Relaxed structures from a DFT study of a free-standing (112) film of 8 cation layers cut from tetragonal (P42/nmc) HfO2; indexed on a 3.6 × 3.6 × 5.2 Å cell, with 1 × (3 O replaced by 2 N) on each face per 36 Å² cell

They can include metastable forms, forms that only their symmetry keeps from distorting, and reference structures, such as a clean host or a free molecule. Many lattices were held, and may come from another functional. Learned potentials proposed many of the starting structures, and made any amorphous part.

A film (16 Hf, 4 N and 26 O atoms), relaxed in r2SCAN+rVV10:
46
Lattice="5.0421 0 0 0 7.2123 0 0 0 27.1" pbc="T T F"
O 0.92 2.157 6.992
O 3.371 2.206 7.172
N 1.337 5.689 7.265
Hf 2.095 0.445 7.419
Hf 2.092 3.776 7.527
O 3.868 -0.001 8.249
Hf 4.708 2.026 8.688
O 3.588 4.143 8.94
Hf 0.07 5.785 8.994
N 1.212 0.59 9.186
O 1.028 3.645 9.195
O 3.922 1.712 10.564
O 1.222 5.71 10.68
O 3.731 6.041 10.797
Hf 2.48 4.068 10.881
Hf 2.342 0.408 10.968
O 1.579 2.343 11.475
O 4.202 3.848 12
Hf 4.935 5.766 12.479
Hf 4.9 2.046 12.593
O 1.116 0.223 12.689
O 3.635 0.401 12.845
O 1.716 4.668 12.801
O 1.113 2.336 14.255
O 4.236 5.281 14.298
O 3.637 2.514 14.409
Hf 2.379 0.69 14.506
Hf 2.414 4.183 14.619
O 1.68 6.101 15.098
O 4.1 0.393 15.623
Hf 4.862 2.329 16.131
Hf 5.001 5.881 16.218
O 1.21 3.908 16.301
O 3.743 4.238 16.419
O 1.4 1.023 16.534
N 3.731 2.145 17.912
O 3.546 6.303 17.903
Hf 2.589 4.163 18.104
O 1.064 5.806 18.16
Hf 2.185 0.71 18.409
O 1.343 2.736 18.846
Hf 4.609 6.174 19.572
Hf 4.614 2.29 19.68
N 3.858 4.259 19.832
O 0.848 0.529 19.926
O 3.438 0.58 20.108

A film (16 Hf, 4 N and 26 O atoms), relaxed in r2SCAN+rVV10:
46
Lattice="5.0421 0 0 0 7.2123 0 0 0 27.7" pbc="T T F"
O 3.902 5.501 7.004
O 3.424 1.984 7.184
O 1.5 5.713 7.356
Hf 2.833 0.048 7.55
Hf 2.705 3.888 7.534
O 0.883 3.366 8.162
Hf 0.083 5.422 8.757
O 1.462 0.7 8.967
N 3.99 7.18 9.145
Hf 4.825 2.014 9.283
N 3.643 3.917 9.31
O 1.403 5.44 10.304
Hf 2.427 0.099 10.725
O 0.996 2.591 10.9
O 3.567 1.85 11.027
Hf 2.592 3.944 11.167
O 3.561 5.834 11.585
O 0.986 0.208 12.174
Hf 0.047 2.101 12.682
O 3.741 3.65 12.927
O 1.245 4.371 12.894
Hf 4.908 5.916 13.094
O 3.915 0.624 13.518
O 1.394 2.106 14.182
Hf 2.389 4.026 14.605
O 3.763 5.575 14.807
O 1.216 6.299 14.772
Hf 2.569 0.629 15.02
O 3.509 2.523 15.523
O 1.038 4.11 16.11
Hf 0.07 6.001 16.532
O 1.046 0.881 16.675
O 3.517 0.142 16.802
Hf 4.948 2.632 16.974
O 3.924 4.504 17.396
Hf 2.302 0.718 18.42
N 1.123 6.026 18.39
N 1.468 2.769 18.551
O 3.983 2.031 18.733
Hf 2.605 4.523 18.942
O 3.405 6.579 19.541
Hf 0.313 2.686 20.148
Hf 0.186 6.056 20.165
O 4.022 4.233 20.343
O 0.912 0.749 20.505
O 1.383 4.443 20.696

A film (16 Hf, 4 N and 26 O atoms), relaxed in r2SCAN+rVV10:
46
Lattice="5.0421 0 0 0 7.2123 0 0 0 27.6" pbc="T T F"
O 1.123 1.897 6.982
O 1.598 5.591 7.167
O 3.525 2.107 7.332
Hf 2.319 0.283 7.512
Hf 2.193 3.655 7.53
O 4.14 6.973 8.142
Hf 4.942 1.819 8.734
O 3.565 4.309 8.946
N 1.038 3.573 9.127
N 1.379 0.313 9.287
Hf 0.2 5.621 9.263
O 3.619 1.836 10.277
Hf 2.602 3.712 10.706
O 4.026 6.191 10.883
O 1.458 5.46 11.004
Hf 2.432 0.339 11.139
O 1.468 2.233 11.566
O 4.044 3.808 12.156
Hf 4.976 5.707 12.667
O 1.283 0.054 12.896
O 3.787 0.773 12.868
Hf 0.131 2.317 13.077
O 1.115 4.23 13.486
O 3.63 5.689 14.167
Hf 2.65 0.434 14.564
O 1.28 1.991 14.793
O 3.811 2.69 14.782
Hf 2.425 4.216 15.021
O 1.494 6.149 15.43
O 3.998 0.439 16.06
Hf 4.917 2.373 16.539
O 3.858 4.521 16.723
O 1.347 3.858 16.751
Hf 0.121 6.169 16.87
O 1.067 0.866 17.326
N 3.778 2.339 18.333
Hf 2.713 4.285 18.507
O 3.59 6.444 18.461
O 1.104 5.79 18.709
Hf 2.272 0.886 18.947
O 1.456 2.882 19.354
Hf 4.71 2.448 20.125
Hf 4.677 6.293 20.114
N 3.932 4.373 20.309
O 0.943 0.637 20.436
O 3.549 0.761 20.618

A film (16 Hf, 4 N and 26 O atoms), relaxed in r2SCAN+rVV10:
46
Lattice="5.0421 0 0 0 7.2123 0 0 0 27.6" pbc="T T F"
O 4.019 5.581 6.983
O 1.583 5.705 7.166
N 3.636 1.969 7.292
Hf 2.891 0.048 7.487
Hf 2.858 3.894 7.476
O 1.071 3.46 8.248
Hf 0.254 5.456 8.655
O 1.421 0.551 8.893
Hf 4.855 2.057 9.094
O 3.977 7.111 9.14
N 3.79 4.003 9.268
O 1.458 5.475 10.275
Hf 2.404 0.173 10.731
O 1.18 2.483 10.85
O 3.71 1.821 10.877
Hf 2.651 3.969 11.062
O 3.569 5.903 11.539
O 1.03 0.192 12.17
Hf 0.101 2.125 12.579
O 3.759 3.653 12.818
O 1.247 4.35 12.807
Hf 4.917 5.907 13.035
O 3.936 0.651 13.43
O 1.411 2.11 14.115
Hf 2.396 4.022 14.523
O 3.779 5.57 14.731
O 1.24 6.288 14.703
Hf 2.593 0.632 14.932
O 3.526 2.532 15.442
O 1.058 4.108 16.033
Hf 0.094 6.002 16.46
O 1.069 0.88 16.597
O 3.543 0.149 16.716
Hf 4.967 2.628 16.891
O 3.95 4.504 17.321
Hf 2.326 0.72 18.338
N 1.149 6.026 18.311
N 1.49 2.769 18.47
O 4.005 2.032 18.653
Hf 2.629 4.521 18.864
O 3.431 6.579 19.456
Hf 0.336 2.686 20.067
Hf 0.21 6.057 20.086
O 4.045 4.234 20.266
O 0.934 0.749 20.426
O 1.406 4.442 20.617
